Relaxed point defects in AlTaO4 (I41md)

Each is one defect in a periodic cell, named by the atoms that it adds and removes. Nearby atoms may have rearranged, and its site needn't be the most stable one. Unless it was free, the lattice is the bulk crystal's, which may come from another functional.

O in place of one Ta atom (Al16O65Ta15, charge -2, atomic moments summing to 0.9 μB), loosely relaxed in r2SCAN:
96
Lattice="6.4677 -6.4677 5.9142 6.4677 6.4677 5.9142 -6.4677 -6.4677 5.9142" pbc="T T T"
Al 0 0.001 0.196
O 1.308 0.002 1.394
Al 3.236 -3.218 3.047
O 0.002 -2.116 2.97
Al 3.234 3.221 3.047
O 3.228 -1.285 3.103
O 3.227 1.288 3.102
O -1.991 -3.245 4.446
O 1.994 -3.247 4.445
O 4.489 -3.226 4.461
Ta 0.002 -3.129 4.51
Al 3.412 0.002 4.502
O 4.489 3.23 4.461
O 1.101 0.001 4.624
O -3.197 -5.203 5.925
O 3.202 -5.202 5.924
O 3.179 -1.234 5.894
O 3.181 1.237 5.895
Al 0.001 -6.465 6.009
O 0.001 -4.531 6.003
O 6.468 -4.518 6.006
O 6.469 -1.94 6.014
Al 6.469 0.001 5.974
O 6.469 1.943 6.016
O 6.469 4.521 6.004
Ta -3.194 -3.251 6.058
Ta 3.198 -3.25 6.057
O 0.001 -1.944 6.054
Al 0.001 0 6.175
O 5.162 -6.467 7.308
O -1.268 -6.466 7.422
O 1.272 -6.465 7.422
Al 0.002 -3.272 7.448
O 5.206 0.001 7.377
O 7.732 0.002 7.379
O -1.943 -3.231 7.519
O 1.946 -3.231 7.518
O 4.508 -3.215 7.473
Al 6.469 -3.217 7.48
O 1.265 0.002 7.467
Ta 3.255 0 7.543
O 4.507 3.22 7.473
Al 6.469 3.222 7.48
Ta -3.378 -6.468 7.564
Ta 3.381 -6.467 7.565
O 0.003 -8.453 8.889
Ta 0.002 -6.468 8.903
O 0.002 -4.479 8.889
O 6.469 -4.347 8.884
O 0.002 -1.976 8.894
O 6.469 -1.931 8.858
O 6.468 1.934 8.858
Al 3.236 -9.686 8.962
O 3.241 -7.752 9.017
O 3.243 -5.18 9.017
Al 3.236 -3.247 8.962
O 3.241 -1.291 8.969
O 9.696 -1.291 8.97
Ta 6.469 0.001 9.045
O 3.242 1.294 8.968
O 9.697 1.294 8.968
Ta 0.002 0 9.101
O 6.464 -6.463 9.685
O 1.982 -9.696 10.375
Al 3.061 -6.465 10.416
Ta 6.47 -3.336 10.425
O 1.982 -3.238 10.375
O 4.477 -3.217 10.36
O 8.462 -3.219 10.36
O 5.169 0.002 10.446
O 7.768 0.003 10.445
Ta 0.002 -9.701 10.5
O -1.245 -6.466 10.453
O 1.249 -6.465 10.455
O 5.362 -6.467 10.541
Ta 0.002 -3.236 10.5
O 1.321 0.003 10.463
Al 3.26 0.002 10.451
Al 9.678 0.002 10.451
O 3.289 -7.702 11.81
O 3.29 -5.23 11.81
O 3.27 -1.262 11.839
O 9.668 -1.262 11.839
O 6.47 -1.933 11.916
O 6.469 -4.522 11.967
Ta 3.273 -3.215 11.972
Ta 9.666 -3.215 11.972
O 1.963 -9.684 13.387
O 5.205 -6.467 13.381
O 1.963 -3.248 13.387
O 4.526 -3.232 13.432
Al 6.47 -3.194 13.363
O 8.413 -3.232 13.432
Ta 3.215 -6.467 13.457
O 6.469 -4.489 14.808
O 5.15 -6.466 16.378

O in place of one Ta atom (Al16O65Ta15, charge -4, atomic moments summing to 0.9 μB), loosely relaxed in r2SCAN:
96
Lattice="6.4677 -6.4677 5.9142 6.4677 6.4677 5.9142 -6.4677 -6.4677 5.9142" pbc="T T T"
Al 0.075 0 0.104
O 1.319 0.001 1.363
O 0.024 -2.084 2.948
Al 3.241 -3.216 3.048
Al 3.241 3.216 3.048
Al -3.224 -3.228 3.059
O 3.255 -1.312 3.072
O 3.255 1.313 3.071
O 4.499 -3.253 4.458
O -1.979 -3.21 4.459
O 2.017 -3.223 4.458
Ta 0.033 -3.06 4.49
O 4.499 3.254 4.457
Al 3.133 0.001 4.555
O 1.395 0.002 4.72
O -3.193 -5.209 5.917
O 3.178 -5.207 5.936
Al 0.158 0 5.924
Al 0.046 -6.467 6.019
O 0.022 -4.515 5.993
O 6.497 -4.516 5.982
O 6.463 -1.947 6.016
O 3.314 -1.279 5.99
Al 6.451 0 5.98
O 3.316 1.28 5.99
O 6.463 1.947 6.018
O 6.497 4.516 5.981
Ta -3.19 -3.266 6.06
Ta 3.216 -3.271 6.075
O -0.002 -1.94 6.06
O 5.135 -6.467 7.055
O -1.254 -6.468 7.407
Al 0.012 -3.273 7.427
O 5.241 -0.001 7.413
O 7.732 0.001 7.397
O 1.29 -6.467 7.456
O 4.527 -3.265 7.499
O -1.936 -3.228 7.514
O 1.954 -3.215 7.523
Al 6.483 -3.228 7.483
O 1.296 0.001 7.459
Ta 3.268 0 7.535
Al 6.484 3.229 7.483
O 4.528 3.267 7.499
Ta -3.377 -6.468 7.594
Ta 3.429 -6.468 7.628
O 0.004 -8.457 8.88
Ta -0.044 -6.468 8.934
O 0.003 -4.478 8.88
O 6.49 -4.383 8.862
O 0.006 -1.986 8.875
O 6.485 -1.948 8.876
O 6.484 1.948 8.876
O 3.18 -7.783 9.026
O 3.181 -5.151 9.025
Al 3.244 -3.238 8.973
O 3.27 -1.293 8.99
O 9.687 -1.301 8.972
O 3.271 1.294 8.989
O 9.688 1.302 8.971
Ta 6.479 0 9.05
O 5.402 -6.469 9.318
O 1.986 -9.719 10.374
O -1.298 -6.467 10.445
Ta 6.502 -3.41 10.404
O 4.489 -3.256 10.373
O 1.986 -3.217 10.374
O 8.486 -3.246 10.373
O 1.3 0.001 10.426
Al 3.262 0.001 10.445
Ta 0.005 -9.7 10.486
O 1.239 -6.466 10.469
Al 3.077 -6.467 10.476
Ta 0.007 -3.238 10.486
O 5.185 0.001 10.452
O 7.784 0.001 10.456
Al 9.686 0 10.471
O 5.03 -6.468 10.626
O 3.274 -1.258 11.831
O 3.185 -7.732 11.87
O 3.187 -5.203 11.87
O 6.49 -1.952 11.906
O 9.645 -1.261 11.851
O 6.463 -4.527 11.975
Ta 3.28 -3.202 11.974
Ta 9.686 -3.197 11.989
O 5.223 -6.468 13.297
Al 6.481 -3.194 13.341
O 1.964 -9.706 13.395
O 8.422 -3.251 13.436
O 1.965 -3.229 13.394
O 4.532 -3.237 13.429
Ta 3.237 -6.469 13.464
O 6.472 -4.481 14.789
Ta 6.451 -6.468 14.91
O 5.132 -6.467 16.274

Al in place of one O atom (Al17O63Ta16, charge +1, atomic moments summing to 1.4 μB), loosely relaxed in r2SCAN:
96
Lattice="6.4677 -6.4677 5.9142 6.4677 6.4677 5.9142 -6.4677 -6.4677 5.9142" pbc="T T T"
O 1.228 0.229 1.442
O 0.027 -1.993 2.918
Al 3.301 -3.28 3.036
Al -3.212 -3.211 2.979
O 3.238 -1.328 3.035
O 3.26 1.24 3.061
O -1.986 -3.218 4.401
O 1.948 -3.25 4.366
O 1.278 -0.031 4.52
Al 3.241 -0.014 4.514
O 4.503 3.212 4.458
O 4.516 -3.3 4.552
Ta -0.086 -3.229 4.597
O -3.221 -5.239 5.907
O 3.214 -5.217 5.928
O 3.215 -1.274 5.915
O 3.253 1.228 5.941
Al 6.451 6.228 5.946
Al 0.017 -6.503 6.015
O 0.013 -4.541 5.969
Ta 3.039 -3.253 5.977
O 0.015 -1.938 5.997
O 6.444 1.938 6.03
O 6.505 4.445 6.011
Al 7.178 -4.413 7.22
O -1.236 -6.477 7.383
O 1.265 -6.481 7.406
O 5.255 -6.457 7.367
Al 5.656 -2.045 7.363
O 5.227 -0.238 7.413
O 1.238 -0.019 7.412
O 7.714 0.048 7.425
Al 6.486 3.217 7.432
Ta -3.162 -6.501 7.533
Ta 3.228 -6.446 7.533
O 1.867 -3.255 7.507
O -1.952 -3.228 7.451
Al -0.079 -3.231 7.477
O 4.354 -3.166 7.492
Ta 3.157 0.028 7.537
O 4.532 3.237 7.47
O -0.009 -8.473 8.895
O 6.471 -4.565 8.898
O -0.029 -4.511 8.855
O -0.02 -1.978 8.907
O 6.46 -1.923 8.922
O 3.274 1.284 8.95
O 6.428 1.996 8.852
O 3.276 -7.738 8.954
Ta -0.001 -6.583 9.028
O 3.266 -5.171 8.964
Al -3.145 -3.262 8.95
Al 3.171 -3.237 8.955
O 3.219 -1.293 8.967
O 9.708 -1.301 8.995
O 9.726 1.262 8.974
Ta 6.375 -6.557 9.088
Ta 6.567 0.102 9.092
O 2 -9.684 10.213
O 4.494 -3.237 10.339
Al 3.203 -6.467 10.434
O -1.294 -6.424 10.43
O 1.317 -6.38 10.41
Ta 0.017 -3.316 10.408
O 1.984 -3.27 10.375
O 8.457 -3.26 10.362
O 1.308 -0.067 10.445
Al 3.254 -0.037 10.429
O 5.198 0.006 10.439
Al 9.74 -0.014 10.439
O 5.144 -6.505 10.503
Ta 6.479 -3.259 10.474
O 7.802 0.001 10.495
Ta 0.076 -9.868 10.648
O 0.043 -8.209 11.799
O 3.156 -7.733 11.837
O 3.258 -5.233 11.848
O 9.717 -1.257 11.847
Ta 3.107 -9.734 11.9
Al 6.465 -6.457 11.937
Al 0.062 -6.353 11.855
O 6.463 -4.541 11.917
O 6.476 -1.961 11.911
O 3.222 -1.272 11.854
Ta 3.262 -3.273 11.979
Ta 9.701 -3.222 11.952
O 5.215 -6.5 13.324
O 1.964 -3.273 13.39
O 4.546 -3.246 13.416
Al 6.483 -3.237 13.406
O 8.415 -3.242 13.376
Ta 3.252 -6.528 13.452
O 2.043 -9.796 13.567
O 6.469 -4.512 14.764
Ta 6.447 -6.424 14.967
O 5.168 -6.516 16.403

Al in place of one O atom (Al17O63Ta16, charge +3), loosely relaxed in r2SCAN:
96
Lattice="6.4677 -6.4677 5.9142 6.4677 6.4677 5.9142 -6.4677 -6.4677 5.9142" pbc="T T T"
O 1.274 -0.023 1.501
O -0.052 -1.946 2.951
Al -3.24 -3.265 3.056
Al 3.278 -3.287 3.051
O 3.295 -1.318 3.093
O 3.252 1.28 3.062
Al 3.236 3.228 3.088
O 1.964 -3.223 4.39
O -2.008 -3.234 4.475
O 1.291 0.021 4.518
Al 3.234 0.035 4.526
O 4.49 3.199 4.485
O 4.498 -3.338 4.622
Ta -0.088 -3.213 4.563
O 3.243 -5.188 5.931
Al 5.036 -4.811 5.941
O 3.2 -1.214 5.942
O 3.221 1.247 5.944
Al -0.006 -6.457 5.998
O -3.236 -5.223 5.959
O 0.031 -4.483 6.012
Ta 2.92 -3.072 6.049
O 0.068 -1.924 6.03
Al 0.013 0.01 6.014
Al 6.497 0.044 6.031
O 6.489 1.917 6.026
Ta -3.241 -3.266 6.124
O 6.498 -1.924 6.115
Ta 3.229 3.211 6.078
O 6.465 4.42 6.062
O 5.245 -6.256 7.257
O 4.49 -3.397 7.321
O 1.258 -6.473 7.412
O -1.239 -6.443 7.397
O 5.223 0.028 7.415
O 7.734 -0.002 7.447
O -1.941 -3.223 7.521
Al -0.048 -3.172 7.497
Al 6.506 -3.127 7.548
O 1.267 0.027 7.459
O 4.513 3.198 7.511
Al 6.476 3.192 7.495
Ta 3.165 -6.561 7.585
Ta -3.206 -6.51 7.569
O 1.887 -3.21 7.609
Ta 3.273 0.052 7.602
O -0.089 -8.427 8.817
O -0.02 -4.478 8.867
O 6.463 -4.462 8.86
O 6.415 -1.958 8.928
O 3.295 -1.323 8.934
O 6.463 1.992 8.916
O 3.274 -7.797 9.003
Ta -0.05 -6.413 9.021
Ta 6.464 -6.425 9.038
O 3.241 -5.217 8.96
Al 3.248 -3.288 8.967
O -0.061 -1.936 8.964
O 9.732 -1.3 9.011
Ta 6.461 0.009 9.042
O 3.231 1.295 9.036
O 9.726 1.259 9.01
O 1.962 -9.704 10.412
O 1.284 -6.529 10.425
O 1.98 -3.257 10.372
O 4.486 -3.277 10.361
O 8.439 -3.233 10.381
Al 9.618 -0.039 10.43
Ta 0.069 -9.443 10.471
O -1.28 -6.49 10.485
Al 3.244 -6.483 10.466
O 5.182 -6.463 10.462
Ta 0.007 -3.282 10.48
Ta 6.457 -3.239 10.537
O 1.335 -0.06 10.466
Al 3.261 -0.024 10.474
O 5.175 0.021 10.474
O 7.746 -0.002 10.477
O 3.241 -7.744 11.867
O 3.221 -5.243 11.856
O 6.453 -1.942 11.932
O 3.251 -1.277 11.864
O 9.728 -1.245 11.852
Al 0.211 -0.309 11.901
O 6.477 -4.54 11.956
Ta 3.226 -3.264 11.993
O 5.236 -6.466 13.346
O 1.932 -9.7 13.446
O 1.951 -3.254 13.426
O 4.526 -3.287 13.427
Al 6.453 -3.27 13.395
O 8.403 -3.226 13.439
Ta 3.243 -6.489 13.466
Ta 6.495 -6.395 14.917
O 6.474 -4.451 14.874
O 5.251 -6.293 16.526

Al in place of one O atom (Al17O63Ta16, charge +5), loosely relaxed in r2SCAN:
96
Lattice="6.4677 -6.4677 5.9142 6.4677 6.4677 5.9142 -6.4677 -6.4677 5.9142" pbc="T T T"
O 1.25 0.239 1.558
O -0.052 -1.991 2.932
Al -3.249 -3.273 3.02
Al 3.233 -3.287 3.029
O 3.243 -1.332 3.046
O 1.242 0.226 4.213
O 1.967 -3.251 4.415
O 4.532 -3.263 4.479
O -2.015 -3.246 4.465
Al 3.283 -0.063 4.478
O 4.524 3.278 4.491
Ta -0.004 -3.261 4.609
O 3.224 1.225 5.848
O -3.21 -5.244 5.946
O 3.212 -5.212 5.92
O 3.139 -1.259 5.879
Al 0.007 -6.425 5.959
O -0.019 -4.486 6.04
Ta -3.247 -3.285 6.025
Ta 3.167 -3.233 6.038
O 6.48 -2.076 6.034
O 0.039 -1.876 5.952
Al 6.454 0.001 5.998
O 6.473 1.914 5.964
Al 6.52 6.242 5.98
Ta 3.214 3.183 6.058
O 6.544 4.465 6.072
O 5.23 -6.422 7.269
Ta -3.16 -6.686 7.405
O -1.25 -6.483 7.368
O 1.23 -6.424 7.396
O 4.506 -3.205 7.448
O 5.197 -0.042 7.376
O 7.691 -0.01 7.401
O 1.221 0.06 7.393
O 4.507 3.197 7.436
Ta 3.159 -6.48 7.473
O -1.945 -3.151 7.466
O 1.925 -3.23 7.494
Al 0.008 -3.119 7.459
Ta 3.209 -0.017 7.511
Al 6.457 3.173 7.453
Al 6.323 -2.98 7.575
O -0.01 -8.358 8.705
Al 8.092 -4.8 8.816
O -0.051 -4.416 8.847
O 6.341 -4.45 8.812
O 3.295 -7.783 8.933
O -3.128 -5.215 8.891
O 3.27 -5.222 8.936
Al 3.22 -3.24 8.924
O 0.003 -1.923 8.908
O 3.195 -1.286 8.945
O 3.223 1.29 8.943
O 6.422 2.02 8.874
Ta 6.118 -6.615 8.989
Ta -0.024 -6.305 8.978
Al -2.99 -3.05 8.968
O 6.467 -1.916 8.961
O 9.696 -1.261 8.992
Ta 6.436 0.078 9.019
O 9.705 1.288 8.957
O 8.421 -3.441 10.148
Ta -0.023 -9.393 10.218
O 1.98 -3.277 10.32
O 4.464 -3.228 10.344
O 1.908 -9.749 10.382
O -1.27 -6.569 10.43
O 1.255 -6.547 10.402
Al 3.162 -6.537 10.416
Al 3.215 0.029 10.382
Al 9.697 0.021 10.427
O 7.737 0.064 10.431
Ta 0.038 -3.217 10.493
Ta 6.367 -3.143 10.529
O 5.154 0.018 10.45
O 1.261 0.085 10.513
O 5.102 -6.494 10.551
O 3.175 -5.262 11.801
O 3.151 -1.298 11.762
O 9.631 -1.29 11.8
O 3.146 -7.773 11.868
Al 6.418 -6.42 11.934
O 6.457 -4.514 11.886
O 6.512 -1.907 11.917
Ta 3.178 -3.343 11.963
O 5.189 -6.436 13.344
Al 6.47 -3.28 13.312
O 4.522 -3.23 13.342
O 1.838 -9.91 13.432
Ta 3.2 -6.474 13.441
O 1.935 -3.263 13.408
O 8.387 -3.261 13.393
O 6.439 -4.413 14.824
Ta 6.45 -6.409 14.933
O 5.206 -6.431 16.416

Al in place of one O atom (Al17O63Ta16, charge -1), loosely relaxed in r2SCAN:
96
Lattice="6.4677 -6.4677 5.9142 6.4677 6.4677 5.9142 -6.4677 -6.4677 5.9142" pbc="T T T"
O 1.238 0.013 1.452
Al 3.167 -3.211 2.968
O -0.004 -1.95 2.953
O 3.135 -1.243 3.04
Al 3.268 3.258 3.05
Ta 0.078 0.011 3.147
O 3.214 1.313 3.072
O 4.422 -3.055 4.225
O 1.959 -3.262 4.399
O -1.988 -3.223 4.439
Al 3.232 0.033 4.529
O 4.471 3.226 4.473
Ta 0.017 -3.211 4.602
O 1.309 0.007 4.604
O -3.221 -5.217 5.931
Ta 3.36 -3.16 5.924
O 3.293 -1.214 5.935
Al -0.036 -6.465 6.006
O 3.397 -5.242 5.995
O -0.018 -4.516 6
Ta -3.217 -3.225 6.025
O 0.004 -1.919 6.01
Al 6.47 0.042 6.032
O 3.218 1.253 5.952
O 6.445 1.929 6.019
O 6.474 4.434 6.034
O 6.49 -1.785 6.072
Ta 3.211 3.191 6.085
Al 5.248 -4.708 6.685
O -1.266 -6.473 7.417
O 1.217 -6.458 7.394
O 5.213 -6.372 7.405
O 1.257 -0.008 7.442
Ta -3.22 -6.427 7.541
O -1.916 -3.235 7.491
Al 0.068 -3.217 7.481
O 1.961 -3.241 7.457
Al 6.712 -2.903 7.469
O 5.206 0.043 7.46
O 7.732 0.051 7.453
O 4.5 3.236 7.507
Al 6.446 3.221 7.459
Ta 3.104 -6.581 7.585
Ta 3.216 -0.041 7.583
O 4.465 -3.359 7.658
O 0.018 -8.441 8.878
O 0 -4.517 8.87
O 6.514 -4.485 8.879
Al 3.151 -3.282 8.924
O 0.021 -1.987 8.91
O 6.444 2.016 8.888
Al 3.152 -9.756 9.003
O 3.196 -7.816 9.023
O 3.201 -5.247 8.976
O 6.494 -1.921 8.95
O 3.261 -1.314 8.994
O 9.674 -1.291 8.988
Ta 6.479 0.067 9.04
O 3.22 1.277 9
O 9.728 1.283 8.998
Ta -0.027 -6.581 9.08
O 5.19 -6.461 10.445
Ta -0.023 -3.307 10.407
O 1.968 -3.269 10.362
O 4.478 -3.268 10.366
O 8.44 -3.239 10.377
O 1.357 -0.122 10.441
O 1.925 -9.782 10.463
Al 3.241 -6.466 10.464
O -1.328 -6.432 10.455
O 1.291 -6.433 10.459
Ta 6.451 -3.26 10.508
Al 3.252 -0.019 10.451
O 5.176 0.012 10.469
Al 9.702 -0.039 10.452
O 7.772 0.053 10.485
Ta -0.179 -9.852 10.683
Al 0.137 -0.262 11.834
O 3.239 -7.712 11.851
O 3.247 -5.221 11.858
Ta 3.226 -3.233 11.946
O 6.463 -1.942 11.929
O 3.239 -1.258 11.859
O 9.655 -1.271 11.874
Al 6.468 -6.457 11.958
O 6.464 -4.528 11.958
O 5.216 -6.485 13.343
O 1.922 -3.256 13.389
O 4.504 -3.216 13.368
Al 6.441 -3.217 13.425
O 8.394 -3.245 13.439
O 2.03 -9.633 13.462
Ta 3.255 -6.463 13.475
O 6.414 -4.485 14.763
Ta 6.443 -6.374 15
O 5.124 -6.711 16.346

Al in place of one O atom (Al17O63Ta16, charge +2, atomic moments summing to 0.7 μB), loosely relaxed in r2SCAN:
96
Lattice="6.4677 -6.4677 5.9142 6.4677 6.4677 5.9142 -6.4677 -6.4677 5.9142" pbc="T T T"
O 1.227 0.219 1.432
O 0.026 -1.994 2.919
Al 3.299 -3.278 3.031
O 3.244 -1.327 3.042
O 3.26 1.242 3.048
Al 3.319 3.209 3.036
O -1.98 -3.215 4.405
O 1.952 -3.246 4.365
O 4.518 -3.31 4.548
O 1.279 -0.032 4.514
Al 3.242 -0.015 4.512
O 4.508 3.205 4.454
Ta -0.077 -3.224 4.599
O -3.224 -5.229 5.913
O 3.211 -5.215 5.932
O 3.228 -1.275 5.928
O 3.249 1.233 5.931
Al 0.019 -6.503 6.016
O 0.019 -4.541 5.971
Ta 3.034 -3.251 5.974
O 0.02 -1.934 6
O 6.453 1.922 6.044
O 6.502 4.427 6
Al 6.447 6.197 5.958
Al 7.206 -4.436 7.238
O -1.236 -6.485 7.381
O 1.265 -6.491 7.41
O 5.258 -6.462 7.368
O -1.946 -3.223 7.443
Al 5.587 -1.997 7.395
O 5.228 -0.217 7.394
O 1.233 -0.004 7.412
O 7.704 0.007 7.413
Al 6.488 3.216 7.44
Ta -3.161 -6.515 7.533
Ta 3.229 -6.442 7.534
O 1.872 -3.252 7.51
Al -0.068 -3.24 7.472
O 4.369 -3.197 7.488
Ta 3.153 0.059 7.532
O 4.533 3.232 7.465
O -0.027 -4.517 8.847
Al 3.261 -9.669 8.893
O -0.013 -8.474 8.907
O 6.476 -4.563 8.89
O -0.017 -1.984 8.913
O 6.444 -1.916 8.92
O 6.44 1.996 8.853
O 3.28 -7.737 8.954
Ta -0.002 -6.577 9.019
O 3.258 -5.175 8.97
Al 3.171 -3.24 8.954
O 3.22 -1.283 8.952
O 9.729 -1.294 8.996
O 3.271 1.296 8.959
O 9.714 1.265 8.968
Ta 6.367 -6.56 9.093
Ta 6.578 0.107 9.106
O 2.008 -9.673 10.223
O 4.493 -3.238 10.336
Al 3.2 -6.465 10.434
O -1.284 -6.436 10.443
O 1.306 -6.408 10.425
Ta 0.016 -3.361 10.429
O 1.979 -3.268 10.371
O 8.458 -3.251 10.353
Al 3.25 -0.019 10.426
O 5.2 0.015 10.435
Al 9.749 -0.001 10.44
O 5.143 -6.499 10.507
Ta 6.479 -3.257 10.476
O 1.272 0.01 10.462
O 7.81 -0.001 10.502
Ta 0.078 -9.866 10.601
O 0.003 -8.311 11.794
O 3.164 -7.732 11.836
O 3.246 -5.23 11.85
O 3.208 -1.263 11.838
O 9.736 -1.252 11.839
Ta 3.132 -9.726 11.902
Al 6.465 -6.452 11.93
Al 0.06 -6.372 11.853
O 6.465 -4.538 11.918
O 6.475 -1.961 11.91
Ta 3.265 -3.269 11.976
Ta 9.698 -3.21 11.951
O 5.215 -6.486 13.323
Ta 3.238 -6.522 13.449
O 1.968 -3.264 13.388
O 4.552 -3.246 13.413
Al 6.482 -3.243 13.406
O 8.411 -3.241 13.377
O 2.04 -9.779 13.551
O 6.474 -4.505 14.819
Ta 6.435 -6.486 14.937
O 5.191 -6.455 16.414

Al in place of one O atom (Al17O63Ta16, charge +4, atomic moments summing to 0.5 μB), loosely relaxed in r2SCAN:
96
Lattice="6.4677 -6.4677 5.9142 6.4677 6.4677 5.9142 -6.4677 -6.4677 5.9142" pbc="T T T"
O 1.272 -0.013 1.494
Al 3.262 -3.306 3.037
O -0.052 -1.929 2.952
Al -3.237 -3.271 3.053
O 3.307 -1.331 3.097
O 3.253 1.275 3.059
Al 3.236 3.223 3.089
O 1.98 -3.211 4.397
O -2.01 -3.233 4.478
O 1.295 0.029 4.518
Al 3.239 0.033 4.524
O 4.494 3.191 4.482
O 4.549 -3.419 4.649
Ta -0.092 -3.193 4.568
O 3.183 -5.199 5.931
Al 4.946 -4.854 5.95
O 3.216 -1.222 5.94
O 3.229 1.24 5.944
Al -0.017 -6.455 5.997
O -3.233 -5.224 5.968
O 0.035 -4.463 6.014
O 0.072 -1.909 6.04
Al 6.502 0.023 6.028
O 6.49 1.905 6.027
Ta -3.243 -3.272 6.124
Ta 2.918 -3.069 6.051
O 6.486 -1.981 6.093
Ta 3.235 3.204 6.076
O 6.453 4.411 6.073
O 5.256 -6.22 7.235
O 4.556 -3.451 7.262
O 1.25 -6.476 7.412
O -1.237 -6.437 7.402
O 5.229 0.016 7.409
O 7.728 -0.028 7.448
O -1.949 -3.216 7.527
Al -0.055 -3.15 7.497
O 1.271 0.037 7.466
O 4.516 3.192 7.514
Al 6.476 3.197 7.504
Ta 3.148 -6.579 7.587
Ta -3.208 -6.522 7.57
O 1.906 -3.199 7.616
Al 6.506 -3.052 7.591
Ta 3.284 0.052 7.604
O -0.062 -8.397 8.777
O 6.47 -4.442 8.844
O 3.236 -5.219 8.95
O -0.01 -4.453 8.86
O 3.303 -1.337 8.925
O 6.472 2.009 8.924
O 3.274 -7.804 9.008
Ta -0.053 -6.362 9.015
Ta 6.474 -6.409 9.042
Al 3.231 -3.296 8.994
O -0.06 -1.922 8.977
O 6.398 -1.933 8.963
O 9.728 -1.304 9.018
Ta 6.451 0.039 9.046
O 3.234 1.289 9.039
O 9.71 1.25 9.014
O 1.949 -9.713 10.412
Ta 0.064 -9.404 10.359
O 1.279 -6.548 10.422
O 1.972 -3.256 10.384
O 4.484 -3.293 10.363
O 8.44 -3.237 10.382
Al 9.574 -0.048 10.425
O -1.274 -6.505 10.481
Al 3.248 -6.487 10.467
O 5.183 -6.451 10.458
Ta 0.003 -3.29 10.502
Ta 6.459 -3.241 10.535
O 1.339 -0.051 10.48
Al 3.265 -0.025 10.481
O 5.169 0.036 10.477
O 7.726 -0.006 10.484
O 9.744 -1.244 11.848
O 3.249 -7.747 11.867
Al 6.475 -6.45 11.931
O 3.213 -5.248 11.859
O 6.445 -1.946 11.929
O 3.256 -1.283 11.866
Al 0.211 -0.334 11.905
O 6.478 -4.542 11.959
Ta 3.235 -3.27 11.997
O 1.911 -9.698 13.431
O 5.237 -6.455 13.361
O 1.951 -3.255 13.423
O 4.531 -3.294 13.438
Al 6.46 -3.274 13.364
O 8.406 -3.227 13.433
Ta 3.24 -6.501 13.464
Ta 6.512 -6.406 14.911
O 6.485 -4.43 14.88
O 5.289 -6.238 16.552

Ta in place of one O atom (Al16O63Ta17, charge +1), loosely relaxed in r2SCAN:
96
Lattice="6.4677 -6.4677 5.9142 6.4677 6.4677 5.9142 -6.4677 -6.4677 5.9142" pbc="T T T"
O 1.39 -0.029 1.665
Al 3.259 -3.259 3.032
Al -3.209 -3.22 3.048
O -0.039 -1.949 2.974
O 3.36 -1.312 3.113
O 3.292 1.304 3.098
Al 3.237 3.236 3.079
O 1.965 -3.159 4.377
O -1.979 -3.222 4.478
O 4.484 3.25 4.486
O 4.491 -3.385 4.567
Ta -0.07 -3.218 4.583
O 1.314 0.011 4.556
Al 3.263 0.03 4.554
Ta 5.085 -4.995 5.846
O 2.96 -5.216 5.937
O 3.217 -1.236 5.948
Al 0.018 -6.46 5.99
O -3.235 -5.23 5.97
O 0.076 -4.483 6.016
Ta 2.935 -3.121 6.037
O 6.519 -1.878 6.016
Al 6.478 0.023 6.008
O 3.212 1.255 5.961
O 6.478 1.965 6.033
O 6.545 4.504 6.036
Ta -3.253 -3.254 6.11
O 0.049 -1.923 6.052
Ta 3.236 3.216 6.08
O 4.494 -3.425 7.321
O 1.246 -6.525 7.447
O -1.189 -6.401 7.39
O 5.285 -6.433 7.384
Al 6.518 -3.107 7.45
O 5.189 0.039 7.388
O 7.701 0.023 7.435
O -1.935 -3.224 7.51
Al -0.042 -3.139 7.533
O 1.234 0.021 7.502
Al 6.486 3.236 7.482
O 4.537 3.251 7.498
Ta -3.096 -6.479 7.617
Ta 3.188 -6.523 7.551
O 1.905 -3.17 7.612
Ta 3.17 0.027 7.602
O -0.088 -8.407 8.88
O 0.003 -4.458 8.887
O 6.45 -4.471 8.867
O 6.402 -1.965 8.879
O 3.362 -1.338 8.927
O 9.61 -1.327 8.944
O 6.462 2.006 8.914
O 3.257 -7.769 9.017
O 3.255 -5.194 8.953
Al 3.246 -3.275 8.974
O -0.069 -1.893 8.984
Ta 6.385 0.015 8.955
O 3.284 1.301 9.002
O 9.573 1.296 8.954
Ta 0.018 -6.492 9.063
Ta 6.461 -6.445 9.094
O 11.293 0.082 10.339
O 2.039 -9.763 10.382
O 4.488 -3.261 10.366
O 1.996 -3.233 10.376
O 8.442 -3.233 10.377
O 1.484 -0.177 10.39
O 7.664 -0.052 10.444
Al 9.449 -0.109 10.375
Ta 0.11 -9.729 10.511
Al 3.25 -6.484 10.454
O 5.187 -6.469 10.528
O -1.278 -6.422 10.486
O 1.322 -6.441 10.451
Ta 0.004 -3.258 10.457
Ta 6.466 -3.242 10.498
Al 3.34 -0.028 10.47
O 5.181 0.031 10.483
O 3.228 -5.226 11.849
O 9.668 -1.25 11.848
O 3.223 -7.74 11.863
O 6.481 -4.516 11.926
O 6.446 -1.937 11.926
O 3.274 -1.26 11.898
Al 6.461 -6.444 12.007
Ta 3.23 -3.249 11.985
Al 0.593 -0.256 11.967
O 1.944 -9.716 13.445
O 5.208 -6.424 13.409
O 4.521 -3.265 13.426
O 1.951 -3.208 13.416
Al 6.465 -3.167 13.374
O 8.428 -3.183 13.43
Ta 3.245 -6.461 13.456
O 6.543 -4.416 14.695
Ta 6.427 -6.283 15.112
